Relaxed point defects in BeGeN2 (Pna21)

Each is one defect in a periodic cell, named by the atoms that it adds and removes. Nearby atoms may have rearranged, and its site needn't be the most stable one. Unless it was free, the lattice is the bulk crystal's, which may come from another functional.

One interstitial Fe atom (Be32FeGe32N64, charge -4, atomic moments summing to 1.8 μB), loosely relaxed in r2SCAN:
129
Lattice="0 5.9063 -9.6753 0 -5.9063 -9.6753 -10.2882 5.9063 0" pbc="T T T"
N -2.191 2.277 -17.575
N -9.884 6.572 -17.568
N -4.665 3.734 -17.494
N -7.263 5.05 -17.539
Ge -5.629 2.227 -16.963
Be -8.132 3.705 -16.983
Be -0.377 -0.7 -16.942
Ge -3.029 0.738 -16.945
N -0.383 -0.677 -15.184
N -8.092 3.642 -15.216
N -2.948 3.634 -15.174
N -5.512 5.223 -15.208
N -3.018 0.798 -15.06
N -5.616 2.142 -15.089
N -0.507 2.145 -15.034
N -8.26 6.691 -15.023
Ge -9.833 3.685 -14.571
Ge -7.27 5.202 -14.592
Ge -2.103 -0.742 -14.509
Be -4.69 0.729 -14.476
Be -7.324 2.216 -14.525
Be -2.158 2.205 -14.511
Ge -4.697 3.677 -14.55
Be -9.885 6.632 -14.51
N -7.313 2.254 -12.82
N -4.717 6.588 -12.767
N -4.743 0.686 -12.748
N -2.195 2.262 -12.748
N -9.839 3.748 -12.719
N -4.657 3.732 -12.688
N -7.22 5.122 -12.735
N -9.928 6.57 -12.741
N -7.339 8.162 -12.722
N -2.093 -0.799 -12.628
N -2.103 5.106 -12.63
N -9.844 9.646 -12.605
Be -8.141 3.698 -12.256
Ge -8.152 0.69 -12.196
Be -5.511 5.175 -12.164
Ge -0.421 -3.669 -12.05
Be -2.964 -2.224 -12.07
Be -5.56 -0.753 -12.143
Be -0.383 -0.766 -12.062
Ge -3.026 0.726 -12.075
Ge -5.602 2.221 -12.109
Ge -0.465 2.196 -12.074
Be -2.985 3.684 -12.09
Ge -8.174 6.611 -12.112
N -8.115 3.64 -10.665
N -5.424 5.299 -10.519
N -5.508 -0.689 -10.366
N -2.943 3.62 -10.352
N -8.087 9.524 -10.369
N -2.913 -2.275 -10.314
N -0.308 -0.752 -10.303
N -8.182 0.746 -10.326
N -5.586 2.137 -10.256
N -0.376 5.216 -10.325
N -8.168 6.682 -10.259
N -0.426 -3.742 -10.181
N -3.006 0.768 -10.21
N -0.465 2.14 -10.207
N -2.998 6.71 -10.201
N -5.594 8.07 -10.23
Be -7.402 2.268 -9.861
Ge -7.193 5.071 -9.775
Be -2.111 -3.687 -9.651
Ge -4.664 -2.211 -9.695
Ge -2.032 -0.754 -9.657
Ge -7.25 -0.744 -9.711
Be -9.849 0.735 -9.657
Be -4.729 0.742 -9.672
Be -2.175 2.216 -9.677
Ge -4.716 3.759 -9.67
Ge -2.112 5.146 -9.66
Be -9.838 6.591 -9.685
Be -4.73 6.635 -9.71
Be -7.309 8.083 -9.707
Ge -9.813 9.585 -9.694
Ge -9.61 3.594 -9.551
N -8.014 2.566 -8.341
Fe -6.445 3.705 -8.142
N -4.738 0.613 -7.939
N -2.22 2.291 -7.924
N -9.939 6.6 -7.918
N -4.766 6.631 -7.919
N -7.361 8.174 -7.947
N -2.127 -0.768 -7.782
N -4.541 3.975 -7.812
N -2.057 5.134 -7.791
N -9.829 9.652 -7.82
N -10.002 3.863 -7.695
Be -2.976 -2.209 -7.261
Be -5.563 -0.766 -7.31
Ge -3.064 0.76 -7.267
Ge -8.026 0.891 -7.306
Ge -0.488 2.227 -7.283
Be -3.004 3.723 -7.261
Ge -0.444 -3.703 -7.246
Be -0.49 -0.692 -7.214
Ge -8.227 6.694 -7.196
Ge -5.898 1.877 -7.078
Be -8.353 3.743 -7.13
Be -5.424 5.265 -7.073
N -7.245 5.188 -7.048
N -2.902 3.613 -5.479
N -0.39 -0.665 -5.448
N -3.032 0.801 -5.382
N -0.492 2.161 -5.409
N -8.167 3.505 -5.403
N -5.368 5.223 -5.367
N -8.277 6.8 -5.303
N -5.573 2.108 -5.216
Ge -7.25 5.16 -5.071
Ge -2.123 -0.731 -4.829
Be -4.703 0.736 -4.801
Be -7.335 2.167 -4.771
Be -2.139 2.216 -4.828
Ge -4.636 3.644 -4.816
Ge -9.866 3.672 -4.798
Be -9.897 6.673 -4.805
N -2.162 2.267 -3.052
N -7.233 5.08 -3.071
N -9.936 6.589 -3.062
N -4.637 3.728 -2.927
Be -8.111 3.692 -2.455
Be -0.413 -0.738 -2.396
Ge -3.011 0.736 -2.394
Ge -5.593 2.201 -2.434

One interstitial Fe atom (Be32FeGe32N64, charge -3, atomic moments summing to 2.7 μB), loosely relaxed in r2SCAN:
129
Lattice="0 5.9063 -9.6753 0 -5.9063 -9.6753 -10.2882 5.9063 0" pbc="T T T"
N -2.182 2.279 -17.574
N -9.877 6.572 -17.565
N -4.658 3.729 -17.486
N -7.26 5.046 -17.53
Be -8.132 3.701 -16.97
Be -0.375 -0.704 -16.933
Ge -3.02 0.747 -16.934
Ge -5.624 2.234 -16.947
N -0.381 -0.679 -15.177
N -8.091 3.637 -15.203
N -2.944 3.634 -15.167
N -5.51 5.223 -15.193
N -3.019 0.801 -15.052
N -5.614 2.147 -15.073
N -0.501 2.146 -15.038
N -8.255 6.685 -15.012
Ge -9.832 3.684 -14.559
Ge -7.267 5.191 -14.567
Ge -2.103 -0.74 -14.507
Be -4.693 0.736 -14.465
Be -7.321 2.216 -14.512
Be -2.155 2.207 -14.507
Ge -4.689 3.679 -14.534
Be -9.885 6.631 -14.503
N -7.322 2.257 -12.799
N -4.749 0.689 -12.738
N -2.192 2.265 -12.742
N -9.843 3.748 -12.704
N -4.655 3.732 -12.67
N -7.225 5.113 -12.708
N -9.926 6.572 -12.734
N -4.723 6.581 -12.746
N -7.343 8.156 -12.709
N -2.099 -0.797 -12.628
N -2.101 5.106 -12.625
N -9.844 9.646 -12.595
Ge -8.156 0.689 -12.184
Be -8.152 3.695 -12.224
Ge -0.432 -3.676 -12.061
Be -2.969 -2.221 -12.065
Be -5.562 -0.752 -12.13
Be -0.398 -0.758 -12.074
Ge -3.028 0.73 -12.075
Ge -5.607 2.221 -12.102
Ge -0.464 2.196 -12.066
Be -2.978 3.685 -12.088
Be -5.517 5.17 -12.145
Ge -8.176 6.606 -12.094
N -8.143 3.635 -10.613
N -5.435 5.279 -10.488
N -5.511 -0.687 -10.357
N -8.087 9.52 -10.36
N -2.92 -2.273 -10.31
N -0.339 -0.723 -10.313
N -8.186 0.748 -10.307
N -2.928 3.626 -10.338
N -0.369 5.221 -10.319
N -0.44 -3.74 -10.187
N -3.013 0.78 -10.21
N -5.593 2.149 -10.243
N -0.463 2.144 -10.198
N -8.166 6.669 -10.235
N -3.005 6.708 -10.195
N -5.596 8.066 -10.221
Be -7.439 2.254 -9.842
Be -2.123 -3.687 -9.65
Ge -4.669 -2.213 -9.688
Ge -7.252 -0.749 -9.703
Ge -2.062 -0.744 -9.653
Be -9.848 0.739 -9.651
Be -4.726 0.74 -9.669
Be -2.165 2.214 -9.667
Ge -4.689 3.745 -9.698
Ge -7.197 5.06 -9.74
Ge -2.098 5.16 -9.653
Be -9.842 6.606 -9.675
Be -4.731 6.636 -9.698
Be -7.305 8.082 -9.696
Ge -9.811 9.588 -9.684
Ge -9.699 3.648 -9.608
N -7.924 2.539 -8.27
Fe -6.402 3.651 -8.076
N -4.708 0.586 -7.941
N -2.214 2.289 -7.916
N -9.927 6.595 -7.91
N -4.76 6.636 -7.906
N -7.353 8.174 -7.936
N -2.109 -0.776 -7.78
N -4.57 3.96 -7.807
N -2.065 5.133 -7.784
N -9.826 9.651 -7.81
N -9.974 3.848 -7.735
Be -2.969 -2.21 -7.253
Be -5.552 -0.784 -7.3
Ge -3.041 0.751 -7.255
Ge -8.026 0.857 -7.279
Ge -0.481 2.226 -7.272
Be -2.999 3.718 -7.255
Ge -0.437 -3.707 -7.249
Be -0.473 -0.704 -7.221
Ge -8.213 6.693 -7.195
Be -8.371 3.738 -7.119
N -7.244 5.164 -7.07
Be -5.414 5.314 -7.067
Ge -5.875 1.781 -7.035
N -0.38 -0.676 -5.454
N -2.912 3.618 -5.481
N -3.029 0.798 -5.373
N -0.487 2.158 -5.399
N -8.168 3.505 -5.4
N -5.379 5.232 -5.365
N -8.259 6.785 -5.305
N -5.568 2.114 -5.193
Ge -7.253 5.152 -5.051
Ge -2.114 -0.733 -4.824
Be -4.698 0.732 -4.777
Be -7.337 2.165 -4.756
Be -2.143 2.215 -4.825
Ge -9.866 3.667 -4.784
Ge -4.637 3.654 -4.8
Be -9.89 6.664 -4.805
N -2.173 2.268 -3.051
N -7.236 5.079 -3.059
N -9.934 6.585 -3.061
N -4.642 3.732 -2.916
Be -0.413 -0.739 -2.391
Ge -3.013 0.734 -2.389
Ge -5.596 2.201 -2.424
Be -8.113 3.688 -2.443

One interstitial Fe atom (Be32FeGe32N64, charge -1, atomic moments summing to 1 μB), loosely relaxed in r2SCAN:
129
Lattice="0 5.9063 -9.6753 0 -5.9063 -9.6753 -10.2882 5.9063 0" pbc="T T T"
N -2.176 2.254 -17.589
N -9.905 6.574 -17.571
N -4.63 3.627 -17.473
N -7.185 4.913 -17.526
Be -0.399 -0.738 -16.932
Ge -3.028 0.731 -16.938
Ge -5.621 2.177 -16.933
Be -8.121 3.659 -16.945
N -0.365 -0.676 -15.172
N -8.088 3.629 -15.17
N -2.943 3.632 -15.171
N -5.505 5.223 -15.183
N -3.036 0.795 -15.06
N -5.62 2.154 -15.054
N -0.468 2.164 -15.055
N -8.214 6.711 -14.99
Ge -2.095 -0.732 -14.521
Be -4.734 0.749 -14.511
Be -7.305 2.215 -14.506
Be -2.156 2.222 -14.519
Ge -9.824 3.686 -14.524
Ge -4.681 3.684 -14.517
Ge -7.244 5.176 -14.532
Be -9.886 6.648 -14.49
N -4.763 0.674 -12.763
N -7.34 2.268 -12.751
N -2.196 2.28 -12.766
N -2.095 -0.803 -12.652
N -9.827 3.745 -12.652
N -7.244 5.115 -12.654
N -9.926 6.587 -12.739
N -4.773 6.579 -12.748
N -7.351 8.179 -12.733
N -4.677 3.739 -12.639
N -2.109 5.111 -12.638
N -9.83 9.655 -12.637
Ge -0.458 -3.691 -12.09
Be -2.969 -2.22 -12.077
Be -5.54 -0.77 -12.115
Be -0.416 -0.741 -12.091
Ge -8.176 0.725 -12.095
Ge -3.019 0.73 -12.124
Ge -5.602 2.207 -12.089
Ge -0.47 2.222 -12.088
Be -8.138 3.71 -12.123
Be -2.992 3.689 -12.091
Be -5.559 5.155 -12.088
Ge -8.185 6.633 -12.095
N -5.494 -0.785 -10.433
N -8.13 3.693 -10.402
N -8.11 9.501 -10.368
N -2.92 -2.29 -10.326
N -0.382 -0.678 -10.34
N -3 0.787 -10.272
N -2.956 3.627 -10.328
N -5.523 5.2 -10.324
N -0.374 5.223 -10.33
N -0.453 -3.753 -10.215
N -8.181 0.772 -10.226
N -5.613 2.135 -10.212
N -0.476 2.161 -10.217
N -8.193 6.695 -10.223
N -3.037 6.691 -10.214
N -5.611 8.032 -10.221
Be -2.142 -3.702 -9.669
Ge -4.659 -2.26 -9.668
Ge -7.218 -0.812 -9.714
Ge -2.109 -0.74 -9.658
Be -4.646 0.591 -9.747
Be -9.854 0.728 -9.659
Be -2.169 2.207 -9.681
Be -7.38 2.327 -9.745
Ge -9.835 3.702 -9.671
Ge -7.26 5.176 -9.664
Ge -2.109 5.16 -9.67
Be -9.887 6.643 -9.677
Be -4.736 6.622 -9.674
Be -7.311 8.101 -9.682
Ge -9.824 9.591 -9.673
Ge -4.689 3.661 -9.639
Fe -6.431 0.978 -8.336
N -4.605 0.299 -8.121
N -7.48 2.568 -8.034
N -2.223 2.266 -7.919
N -9.933 6.592 -7.916
N -4.762 6.569 -7.916
N -7.352 8.151 -7.922
N -2.064 -0.809 -7.787
N -9.868 3.786 -7.8
N -4.632 3.83 -7.766
N -2.087 5.109 -7.796
N -7.258 5.168 -7.789
N -9.827 9.641 -7.8
Ge -0.444 -3.689 -7.258
Be -2.963 -2.236 -7.262
Be -5.49 -0.859 -7.274
Be -0.435 -0.731 -7.256
Ge -3.072 0.704 -7.284
Ge -0.492 2.216 -7.264
Be -8.193 3.776 -7.255
Be -5.546 5.206 -7.25
Ge -8.207 6.659 -7.251
Ge -8.174 0.761 -7.185
Be -2.978 3.698 -7.249
Ge -5.711 2.451 -7.096
N -0.384 -0.668 -5.489
N -2.934 3.639 -5.489
N -8.108 3.651 -5.487
N -5.517 5.241 -5.484
N -3.055 0.803 -5.39
N -0.476 2.16 -5.386
N -8.197 6.71 -5.376
N -5.617 2.235 -5.26
Ge -2.123 -0.725 -4.843
Be -4.735 0.75 -4.842
Be -7.326 2.235 -4.791
Be -2.164 2.21 -4.839
Ge -9.84 3.7 -4.833
Ge -4.649 3.733 -4.788
Ge -7.259 5.181 -4.84
Be -9.886 6.649 -4.833
N -2.194 2.266 -3.073
N -9.916 6.584 -3.078
N -7.248 5.104 -2.974
N -4.646 3.742 -2.938
Be -0.416 -0.738 -2.414
Ge -3.038 0.732 -2.414
Ge -5.608 2.215 -2.417
Be -8.141 3.683 -2.425

One interstitial Fe atom (Be32FeGe32N64, charge +1, atomic moments summing to 2.9 μB), loosely relaxed in r2SCAN:
129
Lattice="0 5.9063 -9.6753 0 -5.9063 -9.6753 -10.2882 5.9063 0" pbc="T T T"
N -2.204 2.274 -17.588
N -9.937 6.586 -17.592
N -4.67 3.738 -17.468
N -7.276 5.066 -17.468
Be -0.423 -0.743 -16.928
Ge -3.038 0.738 -16.928
Ge -5.613 2.214 -16.924
Be -8.141 3.667 -16.918
N -0.369 -0.682 -15.173
N -8.09 3.625 -15.166
N -2.939 3.636 -15.169
N -5.515 5.223 -15.158
N -3.039 0.792 -15.055
N -0.466 2.157 -15.056
N -5.611 2.162 -15.05
N -8.185 6.694 -15.032
Ge -2.101 -0.737 -14.519
Be -4.731 0.738 -14.516
Be -7.306 2.213 -14.512
Be -2.158 2.215 -14.517
Ge -9.825 3.686 -14.51
Ge -4.669 3.688 -14.509
Ge -7.252 5.161 -14.507
Be -9.884 6.641 -14.5
N -4.766 0.674 -12.75
N -2.196 2.278 -12.761
N -7.344 8.167 -12.752
N -7.346 2.272 -12.749
N -9.919 6.581 -12.748
N -4.771 6.584 -12.744
N -2.098 -0.804 -12.646
N -9.823 3.744 -12.639
N -4.669 3.751 -12.636
N -7.247 5.108 -12.636
N -2.103 5.11 -12.626
N -9.83 9.648 -12.644
Ge -0.467 -3.688 -12.091
Be -2.978 -2.218 -12.085
Be -5.552 -0.747 -12.104
Be -0.411 -0.745 -12.095
Ge -8.192 0.732 -12.117
Ge -3.015 0.731 -12.132
Ge -5.602 2.224 -12.129
Ge -0.466 2.213 -12.097
Be -8.139 3.702 -12.11
Be -2.978 3.693 -12.09
Be -5.557 5.168 -12.093
Ge -8.184 6.632 -12.094
N -8.122 3.675 -10.354
N -8.155 9.431 -10.376
N -2.936 -2.278 -10.326
N -5.515 -0.72 -10.342
N -0.375 -0.681 -10.335
N -2.984 0.788 -10.254
N -5.577 2.189 -10.253
N -2.936 3.634 -10.329
N -5.521 5.23 -10.33
N -0.377 5.217 -10.331
N -0.471 -3.749 -10.215
N -8.218 0.772 -10.239
N -0.486 2.139 -10.222
N -8.191 6.685 -10.218
N -3.044 6.7 -10.215
N -5.622 8.058 -10.214
Ge -7.339 -0.899 -9.77
Be -4.558 0.735 -9.804
Be -7.414 2.333 -9.758
Be -2.16 -3.698 -9.67
Ge -4.666 -2.246 -9.666
Ge -2.095 -0.747 -9.669
Be -9.898 0.732 -9.672
Be -2.148 2.214 -9.675
Ge -9.848 3.695 -9.67
Ge -4.663 3.713 -9.675
Ge -7.251 5.181 -9.666
Ge -2.109 5.177 -9.67
Be -9.88 6.637 -9.672
Be -4.734 6.645 -9.67
Be -7.314 8.07 -9.669
Ge -9.875 9.567 -9.67
Fe -6.376 0.81 -8.87
N -7.377 2.323 -7.852
N -2.185 2.279 -7.912
N -9.915 6.585 -7.91
N -4.773 6.59 -7.91
N -7.347 8.171 -7.914
N -2.092 -0.799 -7.797
N -4.696 0.69 -7.84
N -9.826 3.75 -7.797
N -4.66 3.778 -7.798
N -7.249 5.117 -7.792
N -2.104 5.116 -7.796
N -9.822 9.65 -7.802
Ge -0.475 -3.682 -7.252
Be -2.978 -2.216 -7.248
Be -5.519 -0.786 -7.21
Be -0.409 -0.74 -7.25
Ge -8.238 0.721 -7.211
Ge -2.978 0.74 -7.222
Ge -0.455 2.217 -7.245
Ge -5.572 2.299 -7.176
Be -8.149 3.721 -7.231
Be -2.968 3.699 -7.249
Be -5.555 5.187 -7.248
Ge -8.185 6.641 -7.245
N -0.375 -0.681 -5.494
N -8.092 3.637 -5.483
N -2.942 3.63 -5.492
N -5.517 5.224 -5.487
N -3.028 0.794 -5.359
N -0.467 2.158 -5.375
N -8.184 6.697 -5.372
N -5.605 2.173 -5.336
Ge -2.103 -0.738 -4.822
Be -4.722 0.735 -4.822
Be -7.31 2.215 -4.823
Be -2.155 2.214 -4.821
Ge -9.83 3.689 -4.839
Ge -4.665 3.705 -4.807
Ge -7.251 5.169 -4.831
Be -9.881 6.642 -4.834
N -2.2 2.273 -3.068
N -9.927 6.583 -3.078
N -7.254 5.102 -2.952
N -4.671 3.745 -2.944
Be -8.154 3.66 -2.458
Be -0.416 -0.744 -2.417
Ge -3.037 0.735 -2.415
Ge -5.61 2.213 -2.416

One interstitial Fe atom (Be32FeGe32N64, charge +3, atomic moments summing to 1 μB), loosely relaxed in r2SCAN:
129
Lattice="0 5.9063 -9.6753 0 -5.9063 -9.6753 -10.2882 5.9063 0" pbc="T T T"
N -2.209 2.278 -17.588
N -7.208 5.204 -17.576
N -9.936 6.592 -17.59
N -4.68 3.749 -17.455
Be -0.429 -0.744 -16.923
Ge -3.038 0.738 -16.922
Ge -5.612 2.211 -16.911
Be -8.163 3.623 -16.916
N -0.366 -0.681 -15.176
N -8.084 3.641 -15.187
N -2.945 3.637 -15.166
N -5.52 5.229 -15.163
N -0.47 2.154 -15.058
N -3.041 0.792 -15.049
N -5.613 2.163 -15.04
N -8.183 6.696 -15.033
Ge -2.097 -0.736 -14.521
Be -4.728 0.739 -14.513
Be -7.3 2.214 -14.517
Be -2.16 2.218 -14.516
Ge -9.824 3.69 -14.511
Ge -4.67 3.688 -14.501
Ge -7.25 5.163 -14.493
Be -9.893 6.641 -14.494
N -2.197 2.284 -12.763
N -7.345 8.162 -12.756
N -4.764 0.671 -12.733
N -7.341 2.279 -12.737
N -9.919 6.58 -12.749
N -4.772 6.584 -12.738
N -9.829 9.649 -12.653
N -2.094 -0.809 -12.648
N -9.815 3.741 -12.641
N -4.675 3.748 -12.619
N -7.247 5.107 -12.63
N -2.105 5.116 -12.632
Ge -2.998 0.73 -12.15
Ge -0.467 -3.686 -12.093
Be -2.978 -2.219 -12.085
Be -5.555 -0.733 -12.116
Be -0.407 -0.746 -12.103
Ge -8.171 0.738 -12.128
Ge -5.599 2.217 -12.133
Ge -0.467 2.213 -12.107
Be -8.142 3.706 -12.106
Be -2.978 3.695 -12.09
Be -5.559 5.168 -12.084
Ge -8.188 6.631 -12.093
N -8.191 9.372 -10.395
N -2.947 -2.274 -10.327
N -5.549 -0.672 -10.276
N -0.37 -0.683 -10.339
N -2.958 0.782 -10.266
N -2.942 3.631 -10.326
N -8.124 3.676 -10.346
N -5.524 5.221 -10.322
N -0.366 5.22 -10.325
N -0.456 -3.756 -10.213
N -8.104 0.753 -10.193
N -0.498 2.131 -10.228
N -5.576 2.152 -10.208
N -8.194 6.678 -10.217
N -3.046 6.703 -10.21
N -5.63 8.075 -10.21
Be -4.489 0.742 -9.852
Ge -7.378 -0.988 -9.818
Be -2.162 -3.703 -9.666
Ge -2.082 -0.757 -9.679
Be -2.145 2.215 -9.683
Be -7.444 2.378 -9.712
Ge -9.855 3.699 -9.673
Ge -4.656 3.728 -9.651
Ge -7.253 5.187 -9.663
Ge -2.113 5.183 -9.67
Be -9.883 6.635 -9.673
Be -4.731 6.649 -9.662
Be -7.315 8.044 -9.665
Ge -9.905 9.552 -9.668
Ge -4.659 -2.255 -9.641
Be -9.913 0.734 -9.645
Fe -6.339 0.784 -9.012
N -4.791 0.738 -7.895
N -7.279 2.201 -7.926
N -2.202 2.277 -7.918
N -9.92 6.586 -7.911
N -4.774 6.596 -7.905
N -7.346 8.177 -7.912
N -2.114 -0.797 -7.807
N -9.813 3.739 -7.799
N -4.661 3.789 -7.783
N -7.249 5.11 -7.789
N -2.102 5.116 -7.796
N -9.815 9.65 -7.802
Ge -0.488 -3.678 -7.246
Be -2.982 -2.218 -7.239
Be -5.522 -0.792 -7.199
Be -0.408 -0.732 -7.244
Ge -8.261 0.724 -7.19
Ge -2.99 0.737 -7.246
Ge -0.464 2.211 -7.24
Be -2.966 3.708 -7.238
Be -8.163 3.755 -7.234
Be -5.554 5.199 -7.235
Ge -8.191 6.639 -7.242
Ge -5.557 2.33 -7.13
N -0.376 -0.676 -5.495
N -8.089 3.626 -5.504
N -2.944 3.632 -5.486
N -5.516 5.228 -5.476
N -3.052 0.792 -5.389
N -0.467 2.158 -5.372
N -8.181 6.697 -5.367
N -5.605 2.181 -5.313
Ge -2.108 -0.736 -4.827
Be -4.728 0.737 -4.809
Be -7.311 2.216 -4.813
Be -2.161 2.219 -4.827
Ge -9.837 3.687 -4.847
Ge -4.658 3.72 -4.786
Ge -7.25 5.165 -4.834
Be -9.877 6.642 -4.83
N -2.201 2.269 -3.071
N -9.91 6.582 -3.053
N -4.678 3.756 -2.918
N -7.252 5.095 -2.941
Be -8.17 3.639 -2.482
Be -0.414 -0.745 -2.42
Ge -3.036 0.735 -2.409
Ge -5.614 2.212 -2.413
